Relaxed point defects in Zn2Sn2As3P (C2)

Each is one defect in a periodic cell, named by the atoms that it adds and removes. Nearby atoms may have rearranged, and its site needn't be the most stable one. Unless it was free, the lattice is the bulk crystal's, which may come from another functional.

One interstitial As atom (As19P6Sn12Zn12, charge +3), loosely relaxed in r2SCAN+rVV10:
49
Lattice="6.4837 8.6879 -0.0038 6.4837 -8.6879 -0.0038 5.1349 0 -10.3454" pbc="T T T"
As 11.692 -7.385 -10.318
As 11.593 4.331 -10.255
Zn 16.244 -0.006 -9.713
As 14.025 4.098 -9.595
Zn 9.795 -2.796 -9.524
Zn 9.688 2.793 -9.533
As 7.806 -1.369 -9.182
As 7.856 4.381 -9.208
As 14.331 1.533 -9.105
Sn 12.321 -5.746 -8.401
Sn 12.213 0.087 -8.379
Sn 12.163 6.076 -8.253
P 10.406 -4.234 -7.741
P 10.323 1.57 -7.678
P 10.191 7.514 -7.708
Sn 8.408 0.045 -7.07
Sn 8.369 5.862 -7.14
Sn 8.527 -5.72 -6.908
As 6.385 -4.295 -6.336
As 12.878 -1.363 -6.335
As 6.36 1.469 -6.338
Zn 11.021 -2.888 -5.917
Zn 10.986 2.922 -5.885
Zn 4.484 0.012 -5.831
As 9.053 -1.646 -5.206
As 9.04 4.239 -5.215
As 9.082 -7.365 -5.017
Zn 7.116 2.906 -4.538
Zn 7.136 -2.952 -4.43
Zn 13.592 0.003 -4.445
As 11.76 -4.281 -4.026
As 5.247 -1.462 -4.031
As 11.71 1.488 -4.044
Sn 9.767 -0.063 -3.294
Sn 9.615 5.909 -3.33
Sn 9.744 -5.682 -3.149
P 7.746 1.393 -2.832
P 7.755 -4.219 -2.563
P 7.777 7.429 -2.576
Sn 5.942 -5.866 -1.951
Sn 5.813 -0.003 -1.974
Sn 5.891 5.89 -1.989
As 3.935 -4.232 -1.245
As 10.303 -1.443 -1.146
As 3.89 1.506 -1.125
Zn 8.547 2.556 -1.123
Zn 8.42 -2.94 -0.72
Zn 2.007 0.021 -0.74
As 6.557 -1.523 -0.004

One interstitial As atom (As19P6Sn12Zn12, charge -1), loosely relaxed in r2SCAN+rVV10:
49
Lattice="6.4837 8.6879 -0.0038 6.4837 -8.6879 -0.0038 5.1349 0 -10.3454" pbc="T T T"
As 13.506 0.918 -10.106
Zn 9.731 2.907 -9.581
Zn 9.544 -3.04 -9.541
Zn 16.614 0.099 -9.498
As 14.346 -4.219 -9.222
As 15.335 2.143 -9.236
As 7.799 -1.4 -9.144
Sn 12.298 -5.635 -8.465
Sn 12.006 -0.129 -8.375
Sn 12.312 5.805 -8.358
P 10.278 1.586 -7.71
P 10.435 7.367 -7.714
P 10.451 -4.083 -7.64
Sn 8.345 0.107 -7.072
Sn 8.44 5.925 -7.147
Sn 8.542 -5.63 -6.925
As 6.303 1.578 -6.412
As 6.417 -4.297 -6.256
As 12.951 -1.309 -6.27
Zn 4.496 0.041 -5.879
Zn 10.982 2.9 -5.887
Zn 11.084 -2.801 -5.804
As 9.082 4.302 -5.224
As 9.093 -1.497 -5.141
As 9.106 -7.31 -5.041
Zn 7.062 3.06 -4.668
Zn 7.169 -2.851 -4.415
Zn 13.658 0.061 -4.348
As 5.259 -1.384 -4.054
As 11.742 1.536 -4.002
As 11.741 -4.173 -3.913
Sn 9.669 0.177 -3.209
Sn 9.739 5.854 -3.206
Sn 9.765 -5.663 -3.145
P 7.66 1.65 -2.928
P 7.808 -4.145 -2.554
P 7.786 7.338 -2.585
Sn 5.89 0.075 -2.006
Sn 5.875 -5.685 -1.936
Sn 5.658 6.099 -1.832
As 3.924 1.507 -1.128
Zn 8.115 2.998 -1.09
As 10.206 4.281 -1.125
As 10.021 -0.984 -0.888
Zn 2.133 -0.079 -0.817
Zn 8.346 -2.795 -0.689
As 6.811 -7.289 -0.115
As 6.248 -1.691 -0.058
As 6.433 4.327 -0.022

One interstitial As atom (As19P6Sn12Zn12, charge -3), loosely relaxed in r2SCAN+rVV10:
49
Lattice="6.4837 8.6879 -0.0038 6.4837 -8.6879 -0.0038 5.1349 0 -10.3454" pbc="T T T"
As 11.649 -7.373 -10.323
Zn 9.628 -2.981 -9.581
As 15.364 2.05 -9.571
Zn 9.534 3.056 -9.572
Zn 15.939 -0.273 -9.545
As 7.778 -1.384 -9.189
As 14.168 -4.142 -9.147
Sn 13.271 -0.567 -8.82
As 12.455 1.821 -8.531
Sn 12.194 -5.656 -8.396
Sn 12.241 5.868 -8.36
P 10.23 1.781 -7.751
P 10.305 7.312 -7.683
P 10.295 -4.137 -7.65
Sn 8.276 -5.742 -7.214
Sn 8.442 0.127 -7.153
Sn 8.364 5.815 -6.92
As 12.837 -1.36 -6.305
As 6.391 1.558 -6.346
As 6.362 -4.181 -6.236
Zn 4.492 0.083 -5.967
Zn 10.99 -2.842 -5.863
Zn 10.917 3.005 -5.866
As 9.027 -7.307 -5.242
As 9.05 -1.477 -5.165
As 9.041 4.247 -4.986
Zn 13.594 0.046 -4.481
Zn 7.097 -2.757 -4.415
Zn 7.086 2.895 -4.397
As 5.208 -1.268 -4.06
As 11.694 -4.284 -4.008
As 11.71 1.565 -4.012
Sn 9.661 -5.734 -3.259
Sn 9.675 0.141 -3.225
Sn 9.747 5.957 -3.127
P 7.725 -4.229 -2.663
P 7.763 7.46 -2.621
P 7.709 1.592 -2.53
Sn 5.861 5.922 -1.986
Sn 5.806 -5.707 -1.887
Sn 5.79 0.074 -1.909
As 10.248 -1.442 -1.252
As 3.791 1.574 -1.122
As 10.151 4.331 -1.109
Zn 8.304 -2.914 -0.846
Zn 1.953 0.027 -0.744
Zn 8.211 2.65 -0.509
As 6.346 -1.664 -0.099
As 6.412 4.311 -0.021

One interstitial As atom (As19P6Sn12Zn12, charge +2, atomic moments summing to 0.6 μB), relaxed in r2SCAN+rVV10:
49
Lattice="6.4837 8.6879 -0.0038 6.4837 -8.6879 -0.0038 5.1349 0 -10.3454" pbc="T T T"
As 11.572 -7.358 -10.33
As 11.545 4.227 -10.317
As 8.307 -3.641 -9.577
Zn 16.139 -0.029 -9.637
Zn 9.653 2.865 -9.594
As 7.546 -1.333 -9.278
As 14.278 -4.307 -9.213
Zn 10.543 -2.882 -9.176
As 14.335 1.539 -9.203
Sn 12.401 -5.867 -8.362
Sn 12.321 0.158 -8.353
Sn 12.042 5.869 -8.334
P 10.322 1.562 -7.758
P 10.183 7.421 -7.721
P 10.588 -4.386 -7.429
Sn 8.41 -5.703 -7.104
Sn 8.494 -0.06 -7.113
Sn 8.305 5.858 -7.137
As 6.353 -4.292 -6.329
As 12.838 -1.341 -6.31
As 6.446 1.335 -6.315
Zn 4.429 0.016 -5.894
Zn 10.937 2.903 -5.918
Zn 11.067 -2.857 -5.706
As 9.017 -7.33 -5.151
As 8.985 4.22 -5.239
As 9.058 -1.634 -5.129
Zn 7.089 -2.927 -4.453
Zn 13.548 0.076 -4.454
Zn 7.133 2.807 -4.475
As 5.212 -1.418 -4.065
As 11.653 1.547 -4.007
As 5.275 4.308 -3.961
Sn 9.586 5.952 -3.398
Sn 9.669 -5.725 -3.217
Sn 9.678 0.04 -3.216
P 7.743 -4.197 -2.594
P 7.691 1.486 -2.619
P 7.677 7.387 -2.65
Sn 5.731 0.038 -1.999
Sn 5.856 -5.726 -1.925
Sn 5.835 5.82 -1.938
As 10.066 4.258 -1.477
As 10.318 -1.422 -1.17
As 3.774 1.502 -1.138
Zn 1.847 0.076 -0.899
Zn 8.474 -2.939 -0.773
Zn 8.21 2.746 -0.746
As 6.702 -1.399 -0.041

One interstitial As atom (As19P6Sn12Zn12, charge -2, atomic moments summing to 0.6 μB), loosely relaxed in r2SCAN+rVV10:
49
Lattice="6.4837 8.6879 -0.0038 6.4837 -8.6879 -0.0038 5.1349 0 -10.3454" pbc="T T T"
As 11.692 -7.384 -10.328
Zn 9.678 -2.989 -9.594
Zn 16.169 -0.237 -9.607
Zn 9.472 3.081 -9.599
As 15.084 1.922 -9.536
As 14.114 -4.125 -9.175
As 7.83 -1.392 -9.195
Sn 13.263 -0.429 -8.802
As 12.194 1.847 -8.46
Sn 12.182 -5.685 -8.385
Sn 12.273 5.881 -8.381
P 10.26 -4.191 -7.672
P 10.037 1.913 -7.661
P 10.321 7.306 -7.688
Sn 8.232 -5.766 -7.185
Sn 8.409 0.098 -7.129
Sn 8.393 5.783 -6.966
As 12.886 -1.392 -6.338
As 6.376 1.534 -6.331
As 6.366 -4.173 -6.248
Zn 10.99 -2.852 -5.916
Zn 4.483 0.05 -5.939
Zn 10.939 3.023 -5.789
As 9.036 -7.321 -5.24
As 9.078 -1.482 -5.155
As 9.055 4.276 -4.97
Zn 13.631 0.012 -4.494
Zn 7.139 -2.794 -4.419
Zn 7.093 2.907 -4.411
As 11.711 -4.259 -4.032
As 5.248 -1.295 -4.04
As 11.749 1.529 -4.017
Sn 9.699 -5.742 -3.267
Sn 9.692 0.151 -3.218
Sn 9.756 5.969 -3.125
P 7.741 -4.274 -2.669
P 7.72 1.6 -2.551
P 7.798 7.481 -2.594
Sn 5.883 5.947 -2.006
Sn 5.805 -5.734 -1.891
Sn 5.825 0.072 -1.902
As 10.265 -1.433 -1.246
As 3.832 1.574 -1.131
As 10.177 4.342 -1.128
Zn 8.332 -2.926 -0.894
Zn 2.001 0.052 -0.719
Zn 8.081 2.694 -0.518
As 6.427 -1.663 -0.087
As 6.364 4.345 -0.016

One interstitial Sn atom (As18P6Sn13Zn12, charge +4), loosely relaxed in r2SCAN+rVV10:
49
Lattice="6.4837 8.6879 -0.0038 6.4837 -8.6879 -0.0038 5.1349 0 -10.3454" pbc="T T T"
Sn 9.604 -6.07 -9.703
Zn 16.325 -0.212 -9.673
Zn 9.706 -2.832 -9.622
Zn 9.754 2.851 -9.577
As 7.927 4.437 -9.196
As 7.801 -1.439 -9.124
As 13.803 1.769 -8.963
Sn 12.246 5.855 -8.385
Sn 12.529 -5.714 -8.257
Sn 12.141 -0.181 -8.331
P 10.289 -4.395 -7.829
P 10.383 1.533 -7.748
P 10.368 7.419 -7.7
Sn 8.438 0.064 -7.108
Sn 8.459 5.87 -7.117
Sn 8.219 -5.676 -6.777
As 12.875 -1.51 -6.269
As 6.235 -4.163 -6.199
As 6.45 1.465 -6.223
Zn 4.531 0.022 -5.873
Zn 10.99 2.845 -5.908
Zn 10.954 -2.909 -5.808
As 9.055 -1.546 -5.181
As 9.073 4.194 -5.212
As 9.072 -7.41 -5.089
Zn 7.136 -2.8 -4.402
Zn 13.614 -0.041 -4.439
Zn 7.152 2.929 -4.392
As 11.744 1.447 -4.066
As 11.701 -4.357 -4.028
As 5.255 -1.339 -3.962
Sn 9.666 5.912 -3.394
Sn 9.686 0.101 -3.251
Sn 9.728 -5.781 -3.17
P 7.895 -4.135 -2.637
P 7.774 1.589 -2.575
P 7.749 7.315 -2.608
Sn 6.007 -5.663 -2.161
Sn 5.776 5.876 -1.987
Sn 5.834 0.108 -1.893
As 3.907 -4.265 -1.236
As 10.258 -1.352 -1.202
As 3.785 1.482 -1.067
Zn 2.113 -0.241 -0.786
Zn 8.278 3.039 -0.834
Zn 8.452 -2.923 -0.712
As 6.511 -1.617 -0.053
As 6.724 -7.257 -0.047
As 6.415 4.319 -0.022

One interstitial Sn atom (As18P6Sn13Zn12, charge +2), loosely relaxed in r2SCAN+rVV10:
49
Lattice="6.4837 8.6879 -0.0038 6.4837 -8.6879 -0.0038 5.1349 0 -10.3454" pbc="T T T"
As 11.564 4.288 -10.328
Zn 9.924 -2.751 -9.68
Zn 16.17 0.023 -9.705
Zn 9.69 2.862 -9.555
As 14.297 -4.293 -9.222
As 7.778 -1.352 -9.18
Sn 14.222 4.369 -9.204
As 14.299 1.494 -9.129
Sn 12.283 -5.735 -8.432
Sn 12.236 0.095 -8.355
Sn 12.017 6.085 -8.295
P 10.344 -4.259 -7.731
P 10.32 1.589 -7.714
P 10.114 7.555 -7.701
Sn 8.4 0.078 -7.082
Sn 8.321 5.865 -7.137
Sn 8.523 -5.92 -6.83
As 6.405 -4.302 -6.358
As 6.357 1.509 -6.35
As 12.806 -1.406 -6.32
Zn 10.937 -2.904 -5.899
Zn 10.983 2.928 -5.907
Zn 4.522 0.006 -5.843
As 9.03 -1.575 -5.181
As 9.048 4.263 -5.222
As 9.098 -7.488 -4.9
Zn 7.146 -2.95 -4.455
Zn 7.124 2.929 -4.525
Zn 13.538 -0.071 -4.415
As 11.721 1.501 -4.06
As 11.723 -4.295 -4.038
As 5.28 -1.44 -4.042
Sn 9.727 0.035 -3.27
Sn 9.665 5.911 -3.318
Sn 9.747 -5.708 -3.117
P 7.748 1.516 -2.752
P 7.781 -4.22 -2.592
P 7.756 7.362 -2.566
Sn 5.921 -5.802 -1.983
Sn 5.835 0.059 -2.003
Sn 5.836 5.856 -1.976
As 3.902 -4.285 -1.3
As 10.301 -1.4 -1.18
As 3.869 1.483 -1.092
Zn 8.379 2.777 -0.971
Zn 8.454 -2.925 -0.764
Zn 1.95 0.015 -0.762
As 6.503 -7.366 -0.007
As 6.637 -1.452 -0.048

One interstitial Sn atom (As18P6Sn13Zn12, charge +1, atomic moments summing to 0.6 μB), relaxed in r2SCAN+rVV10:
49
Lattice="6.4837 8.6879 -0.0038 6.4837 -8.6879 -0.0038 5.1349 0 -10.3454" pbc="T T T"
As 11.545 4.336 -10.302
Zn 16.135 0.114 -9.808
Zn 9.832 -2.791 -9.656
Zn 9.714 2.861 -9.571
As 14.318 -4.284 -9.223
As 7.711 -1.372 -9.156
As 14.257 1.538 -9.143
Sn 14.083 4.394 -9.028
Sn 12.291 -5.723 -8.445
Sn 12.244 0.076 -8.379
Sn 11.847 6.173 -8.167
P 10.33 -4.316 -7.713
P 10.339 1.583 -7.729
P 9.947 7.752 -7.738
Sn 8.41 0.082 -7.117
Sn 8.315 5.914 -7.145
Sn 8.583 -6.053 -6.767
As 6.526 -4.377 -6.391
As 6.38 1.52 -6.359
As 12.774 -1.412 -6.315
Zn 10.926 -2.935 -5.91
Zn 4.58 -0.025 -5.864
Zn 11.04 2.934 -5.943
As 9.087 4.271 -5.263
As 9.038 -1.562 -5.205
As 9.193 -7.579 -4.814
Zn 7.2 -2.998 -4.479
Zn 7.153 2.941 -4.532
Zn 13.554 -0.069 -4.421
As 5.325 -1.497 -4.068
As 11.74 1.511 -4.076
As 11.733 -4.3 -4.035
Sn 9.732 0.055 -3.297
Sn 9.701 5.875 -3.317
Sn 9.771 -5.727 -3.095
P 7.758 1.535 -2.734
P 7.814 -4.224 -2.591
P 7.777 7.343 -2.585
Sn 5.902 -5.755 -2.004
Sn 5.861 0.028 -2.024
Sn 5.846 5.86 -1.973
As 3.868 -4.288 -1.258
As 10.293 -1.389 -1.215
As 3.895 1.448 -1.084
Zn 8.342 2.857 -0.953
Zn 8.447 -2.918 -0.755
Zn 1.962 -0.012 -0.767
As 6.525 -7.34 -0.046
As 6.583 -1.503 -0.039

P in place of one Zn atom (As18P7Sn12Zn11, charge +1, atomic moments summing to 1.1 μB), loosely relaxed in r2SCAN+rVV10:
48
Lattice="6.4837 8.6879 -0.0038 6.4837 -8.6879 -0.0038 5.1349 0 -10.3454" pbc="T T T"
Zn 9.686 -2.875 -9.642
Zn 16.183 0.035 -9.597
Zn 9.702 2.904 -9.622
As 14.296 -4.274 -9.216
As 7.802 -1.377 -9.201
As 14.285 1.5 -9.182
Sn 12.233 -5.668 -8.447
Sn 12.242 0.086 -8.409
Sn 12.334 5.795 -8.409
P 10.316 -4.174 -7.774
P 10.327 1.613 -7.76
P 10.356 7.292 -7.779
Sn 8.443 -5.748 -7.109
Sn 8.421 0.07 -7.132
Sn 8.336 5.852 -7.11
As 6.39 1.555 -6.355
As 6.406 -4.324 -6.308
As 12.835 -1.364 -6.323
P 4.719 -0.252 -6.028
Zn 10.969 -2.891 -5.907
Zn 10.975 2.891 -5.893
As 9.198 -7.375 -5.178
As 9.066 -1.517 -5.166
As 9.014 4.21 -5.197
Zn 7.181 -2.905 -4.483
Zn 13.679 0.015 -4.474
Zn 7.08 2.927 -4.379
As 11.683 -4.267 -4.007
As 5.217 -1.469 -4.025
As 11.767 1.509 -4.034
Sn 9.642 -5.674 -3.213
Sn 9.731 0.083 -3.206
Sn 9.605 5.816 -3.222
P 7.735 -4.138 -2.559
P 7.777 1.583 -2.593
P 7.748 7.396 -2.589
Sn 5.833 -5.7 -1.962
Sn 5.805 0.129 -1.969
Sn 5.83 5.874 -1.943
As 3.779 1.541 -1.152
As 3.799 -4.298 -1.149
As 10.307 -1.38 -1.116
Zn 8.396 -2.843 -0.716
Zn 1.919 0.011 -0.733
Zn 8.406 2.88 -0.727
As 6.479 -7.321 -0.014
As 6.459 -1.517 -0.033
As 6.484 4.232 -0.021

Zn in place of one P atom (As18P5Sn12Zn13, charge +1), relaxed in r2SCAN+rVV10:
48
Lattice="6.4837 8.6879 -0.0038 6.4837 -8.6879 -0.0038 5.1349 0 -10.3454" pbc="T T T"
As 11.617 -7.297 -10.294
As 11.658 -1.538 -10.337
Zn 9.605 -2.686 -9.898
Zn 16.162 0.059 -9.591
Zn 9.774 2.869 -9.647
As 7.944 4.391 -9.235
As 7.74 -1.401 -9.147
As 14.272 1.544 -9.142
Sn 12.337 -5.557 -8.425
Sn 12.244 0.102 -8.382
Sn 12.192 5.845 -8.365
Zn 10.301 -4.108 -7.78
P 10.31 1.586 -7.753
P 10.313 7.416 -7.75
Sn 8.28 -5.556 -7.082
Sn 8.378 0.1 -7.122
Sn 8.431 5.847 -7.148
As 12.872 -1.412 -6.368
As 6.348 1.54 -6.37
As 12.676 4.398 -6.271
Zn 4.457 0.065 -5.912
Zn 10.845 2.876 -5.865
Zn 11.011 -2.711 -5.61
As 8.996 -7.296 -5.222
As 8.964 -1.543 -5.169
As 8.968 4.263 -5.145
Zn 13.588 0.018 -4.459
Zn 7.088 2.861 -4.466
Zn 7.046 -2.915 -4.439
As 11.678 -4.35 -3.995
As 5.198 -1.364 -4.028
As 11.686 1.49 -4.025
Sn 9.626 -5.757 -3.217
Sn 9.674 0.072 -3.198
Sn 9.664 5.887 -3.224
P 7.744 -4.196 -2.579
P 7.745 1.59 -2.585
P 7.738 7.403 -2.585
Sn 5.817 0.076 -1.967
Sn 5.857 -5.749 -1.944
Sn 5.819 5.883 -1.941
As 10.291 4.352 -1.164
As 10.286 -1.369 -1.132
As 3.797 1.484 -1.139
Zn 8.44 -2.919 -0.719
Zn 1.884 0.024 -0.714
Zn 8.397 2.865 -0.705
As 6.515 4.261 -0.02

Zn in place of one P atom (As18P5Sn12Zn13, charge +3), relaxed in r2SCAN+rVV10:
48
Lattice="6.4837 8.6879 -0.0038 6.4837 -8.6879 -0.0038 5.1349 0 -10.3454" pbc="T T T"
As 11.603 -7.368 -10.322
Zn 9.714 -2.674 -10.025
Zn 16.175 -0.032 -9.64
Zn 9.679 2.873 -9.646
As 14.223 -4.324 -9.171
As 14.332 1.5 -9.217
As 7.789 -1.448 -9.083
Sn 12.193 -5.729 -8.365
Sn 12.275 0.134 -8.366
Sn 12.179 5.791 -8.36
P 10.328 1.626 -7.765
P 10.316 7.377 -7.766
Zn 9.22 -3.085 -7.464
Sn 8.551 -5.696 -7.183
Sn 8.375 0.196 -7.11
Sn 8.424 5.831 -7.136
As 12.906 -1.384 -6.363
As 6.286 1.498 -6.264
As 12.887 4.305 -6.347
Zn 4.444 -0.053 -5.876
Zn 10.934 2.856 -5.871
Zn 11.06 -2.688 -5.618
As 9.065 -7.318 -5.194
As 8.948 -1.531 -5.19
As 9.057 4.249 -5.175
Zn 7.054 -2.979 -4.459
Zn 13.624 0.018 -4.467
Zn 7.147 2.901 -4.458
As 11.704 -4.328 -4.006
As 5.239 -1.424 -4.02
As 11.73 1.477 -4.025
Sn 9.667 -5.746 -3.209
Sn 9.73 0.079 -3.164
Sn 9.687 5.866 -3.224
P 7.757 -4.218 -2.587
P 7.781 1.587 -2.611
P 7.771 7.391 -2.593
Sn 5.859 0.071 -1.992
Sn 5.852 5.872 -1.954
Sn 5.857 -5.753 -1.947
As 10.291 -1.438 -1.153
As 3.832 1.469 -1.151
As 10.273 4.334 -1.168
Zn 1.943 0.015 -0.76
Zn 8.442 -2.956 -0.738
Zn 8.361 2.858 -0.71
As 6.599 -1.482 -0.006
As 6.454 4.236 -0.013

Zn in place of one P atom (As18P5Sn12Zn13, charge -1), loosely relaxed in r2SCAN+rVV10:
48
Lattice="6.4837 8.6879 -0.0038 6.4837 -8.6879 -0.0038 5.1349 0 -10.3454" pbc="T T T"
As 11.605 -7.306 -10.317
Zn 9.583 -2.607 -9.691
Zn 16.162 0.023 -9.635
Zn 9.725 2.871 -9.622
As 7.653 -1.3 -9.199
As 14.25 1.486 -9.176
As 7.83 4.319 -9.18
Sn 12.244 0.059 -8.42
Sn 12.215 5.839 -8.361
Sn 12.163 -5.636 -8.324
Zn 10.314 -3.918 -7.767
P 10.309 1.548 -7.751
P 10.31 7.39 -7.759
Sn 8.474 -5.643 -7.163
Sn 8.41 5.839 -7.153
Sn 8.374 0.057 -7.1
As 12.948 -1.318 -6.331
As 6.373 1.476 -6.324
As 12.796 4.32 -6.332
Zn 4.455 0.016 -5.881
Zn 10.895 2.882 -5.888
Zn 11.029 -2.619 -5.788
As 9.006 -7.328 -5.179
As 9.006 4.263 -5.151
As 8.994 -1.546 -5.124
Zn 7.063 -2.964 -4.468
Zn 7.086 2.897 -4.48
Zn 13.609 0.051 -4.403
As 11.666 -4.29 -4.102
As 5.212 -1.414 -4.02
As 11.677 1.507 -4
Sn 9.661 -5.734 -3.249
Sn 9.644 0.096 -3.186
Sn 9.675 5.859 -3.177
P 7.743 -4.218 -2.579
P 7.75 1.661 -2.586
P 7.732 7.376 -2.586
Sn 5.847 0.101 -1.989
Sn 5.805 5.849 -1.977
Sn 5.818 -5.724 -1.91
As 3.805 1.5 -1.165
As 3.821 -4.273 -1.055
As 10.27 -1.412 -1.147
Zn 1.854 0.066 -0.779
Zn 8.416 -2.955 -0.692
Zn 8.417 2.901 -0.692
As 6.478 -1.539 -0.053
As 6.482 4.249 -0.013

Zn in place of one P atom (As18P5Sn12Zn13, charge -3), loosely relaxed in r2SCAN+rVV10:
48
Lattice="6.4837 8.6879 -0.0038 6.4837 -8.6879 -0.0038 5.1349 0 -10.3454" pbc="T T T"
As 11.657 4.246 -10.262
Zn 9.559 -2.865 -9.725
Zn 16.18 0.025 -9.658
Zn 9.744 2.852 -9.598
As 7.724 -1.35 -9.23
As 7.831 4.305 -9.216
As 14.253 1.462 -9.139
Sn 12.121 -5.597 -8.351
Sn 12.263 -0.023 -8.425
Sn 12.266 5.862 -8.317
Zn 10.347 -3.878 -7.765
P 10.34 1.488 -7.763
P 10.336 7.41 -7.766
Sn 8.56 -5.586 -7.191
Sn 8.413 5.857 -7.213
Sn 8.415 -0.015 -7.098
As 6.417 1.463 -6.389
As 12.955 -1.355 -6.294
As 12.852 4.313 -6.315
Zn 4.494 0.025 -5.874
Zn 10.938 2.859 -5.934
Zn 11.107 -2.857 -5.806
As 9.018 4.242 -5.265
As 9.047 -7.305 -5.177
As 9.122 -1.604 -5.133
Zn 7.138 -2.95 -4.471
Zn 7.121 2.859 -4.517
Zn 13.66 0.049 -4.413
As 5.254 -1.429 -4.039
As 11.704 1.488 -4.03
As 5.287 4.392 -3.972
Sn 9.68 5.824 -3.292
Sn 9.721 -5.732 -3.235
Sn 9.651 0.083 -3.201
P 7.77 -4.229 -2.589
P 7.769 1.675 -2.595
P 7.775 7.358 -2.597
Sn 5.897 0.074 -1.978
Sn 5.824 -5.735 -1.947
Sn 5.868 5.828 -1.892
As 3.842 1.485 -1.157
As 10.248 4.383 -1.215
As 10.286 -1.428 -1.145
Zn 1.891 0.039 -0.781
Zn 8.405 -2.951 -0.708
Zn 8.412 2.855 -0.668
As 6.5 -7.319 -0.014
As 6.412 -1.619 -0.04

Zn in place of one P atom (As18P5Sn12Zn13, charge +2, atomic moments summing to 0.6 μB), relaxed in r2SCAN+rVV10:
48
Lattice="6.4837 8.6879 -0.0038 6.4837 -8.6879 -0.0038 5.1349 0 -10.3454" pbc="T T T"
As 11.65 -7.302 -10.252
Zn 9.742 -2.71 -10.035
Zn 16.214 0.018 -9.641
Zn 9.687 2.885 -9.644
As 14.259 -4.351 -9.18
As 14.321 1.504 -9.196
As 7.827 -1.498 -9.075
Sn 12.263 0.117 -8.372
Sn 12.183 5.784 -8.365
Sn 12.038 -5.478 -8.319
P 10.323 1.61 -7.766
P 10.338 7.391 -7.774
Zn 9.261 -3.178 -7.484
Sn 8.442 5.834 -7.179
Sn 8.395 -5.678 -7.123
Sn 8.351 0.191 -7.126
As 12.921 -1.393 -6.368
As 6.282 1.552 -6.35
As 12.763 4.319 -6.297
Zn 4.483 -0.016 -5.895
Zn 10.87 2.841 -5.849
Zn 11.081 -2.724 -5.636
As 9.061 -7.324 -5.199
As 8.968 -1.548 -5.224
As 9.012 4.27 -5.174
Zn 7.067 -2.965 -4.456
Zn 13.632 -0.001 -4.458
Zn 7.133 2.858 -4.486
As 5.244 -1.406 -4.029
As 11.731 1.459 -4.025
As 5.229 4.341 -3.994
Sn 9.664 -5.753 -3.21
Sn 9.733 0.046 -3.179
Sn 9.699 5.868 -3.233
P 7.761 -4.22 -2.588
P 7.794 1.574 -2.62
P 7.786 7.393 -2.567
Sn 5.864 0.073 -1.994
Sn 5.865 5.869 -1.952
Sn 5.882 -5.788 -1.935
As 10.294 4.315 -1.19
As 10.314 -1.427 -1.14
As 3.837 1.464 -1.148
Zn 8.477 -2.974 -0.722
Zn 1.927 0.024 -0.715
Zn 8.38 2.85 -0.713
As 6.615 -1.496 -0.024
As 6.473 4.224 -0.022

Zn in place of one P atom (As18P5Sn12Zn13, charge -2, atomic moments summing to 0.5 μB), loosely relaxed in r2SCAN+rVV10:
48
Lattice="6.4837 8.6879 -0.0038 6.4837 -8.6879 -0.0038 5.1349 0 -10.3454" pbc="T T T"
As 11.637 -7.321 -10.344
As 11.651 4.238 -10.313
Zn 9.585 -2.753 -9.726
Zn 16.19 0.014 -9.651
Zn 9.746 2.851 -9.619
As 7.706 -1.339 -9.216
As 14.265 1.456 -9.165
As 7.843 4.304 -9.205
Sn 12.265 0.005 -8.424
Sn 12.156 -5.631 -8.339
Sn 12.256 5.839 -8.341
Zn 10.34 -3.904 -7.773
P 10.339 1.509 -7.764
P 10.338 7.388 -7.767
Sn 8.527 -5.63 -7.186
Sn 8.426 5.837 -7.188
Sn 8.413 0.009 -7.104
As 6.408 1.451 -6.361
As 12.969 -1.345 -6.314
As 12.838 4.307 -6.324
Zn 4.485 0.007 -5.879
Zn 10.932 2.856 -5.914
Zn 11.086 -2.756 -5.81
As 9.044 -7.322 -5.182
As 9.025 4.237 -5.215
As 9.079 -1.582 -5.131
Zn 7.12 -2.959 -4.474
Zn 7.118 2.861 -4.505
Zn 13.655 0.039 -4.412
As 11.737 -4.304 -4.04
As 5.245 -1.434 -4.033
As 11.708 1.483 -4.02
Sn 9.707 -5.741 -3.244
Sn 9.667 0.075 -3.194
Sn 9.691 5.826 -3.243
P 7.771 -4.232 -2.59
P 7.774 1.651 -2.596
P 7.772 7.355 -2.593
Sn 5.883 0.076 -1.991
Sn 5.837 -5.741 -1.937
Sn 5.854 5.827 -1.938
As 3.836 1.479 -1.166
As 3.802 -4.306 -1.145
As 10.296 -1.432 -1.148
Zn 1.888 0.038 -0.776
Zn 8.42 -2.959 -0.706
Zn 8.42 2.859 -0.684
As 6.46 -1.583 -0.054

Zn in place of one As atom (As17P6Sn12Zn13, charge -1), loosely relaxed in r2SCAN+rVV10:
48
Lattice="6.4837 8.6879 -0.0038 6.4837 -8.6879 -0.0038 5.1349 0 -10.3454" pbc="T T T"
As 11.627 -1.575 -10.331
As 11.647 4.236 -10.311
Zn 9.652 -2.851 -9.596
Zn 16.282 -0.022 -9.629
Zn 9.703 2.9 -9.604
As 14.266 -4.316 -9.22
As 14.358 1.436 -9.161
As 7.823 -1.322 -9.123
Sn 12.296 0.047 -8.39
Sn 12.311 5.898 -8.38
Sn 12.287 -5.814 -8.286
P 10.334 -4.205 -7.823
P 10.402 1.559 -7.789
P 10.393 7.418 -7.699
Sn 8.429 5.839 -7.164
Sn 8.437 -5.714 -7.136
Sn 8.366 0.24 -7.009
As 6.402 -4.293 -6.327
As 12.887 -1.438 -6.33
Zn 6.242 1.492 -6.137
Zn 10.995 2.883 -5.952
Zn 10.998 -2.96 -5.948
Zn 4.358 -0.001 -5.721
As 9.13 -1.561 -5.206
As 8.997 4.142 -5.224
As 8.944 -7.322 -5.138
Zn 7.214 -2.895 -4.474
Zn 13.546 -0.04 -4.425
Zn 7.143 2.814 -4.209
As 5.239 -1.471 -4.012
As 11.7 1.509 -4.029
As 5.264 4.327 -4.038
Sn 9.69 -5.745 -3.203
Sn 9.734 0.008 -3.219
Sn 9.677 5.766 -3.233
P 7.78 -4.2 -2.588
P 7.787 7.336 -2.588
P 7.815 1.495 -2.455
Sn 5.845 -5.724 -1.955
Sn 5.824 0.017 -1.937
Sn 5.866 5.813 -1.948
As 3.806 -4.314 -1.125
As 10.344 -1.432 -1.135
As 3.82 1.476 -1.14
Zn 8.425 -2.902 -0.73
Zn 1.92 -0.035 -0.706
Zn 8.444 2.868 -0.626
As 6.518 -7.313 -0.031
